Relaxed crystal structures

YRhP (P-62m), relaxed in r2SCAN:
{"group": "P-62m", "cell": {"a": 6.682, "c": 3.98}, "sites": [["Y", "3g", 0.5847, 0, 0.5], ["Rh", "3f", 0.2408, 0, 0], ["P", "2c", "1/3", "2/3", 0], ["P", "1b", 0, 0, 0.5]]}

LaRhP (I-4m2), relaxed in PBE:
{"group": "I-4m2", "cell": {"a": 4.112, "c": 14.74}, "sites": [["La", "2a", 0, 0, 0], ["La", "2c", 0, 0.5, 0.25], ["Rh", "4e", 0, 0, 0.5902], ["P", "4f", 0, 0.5, 0.6684]]}

YRhP (Pnma), relaxed in PBE:
{"group": "Pnma", "cell": {"a": 6.75, "b": 4.027, "c": 7.621}, "sites": [["Y", "4c", 0.0219, 0.25, 0.6845], ["Rh", "4c", 0.149, 0.25, 0.0585], ["P", "4c", 0.277, 0.25, 0.3861]]}

YRhP (Pnma), relaxed in r2SCAN:
{"group": "Pnma", "cell": {"a": 6.743, "b": 4.017, "c": 7.594}, "sites": [["Y", "4c", 0.0218, 0.25, 0.6852], ["Rh", "4c", 0.1492, 0.25, 0.0584], ["P", "4c", 0.277, 0.25, 0.3873]]}
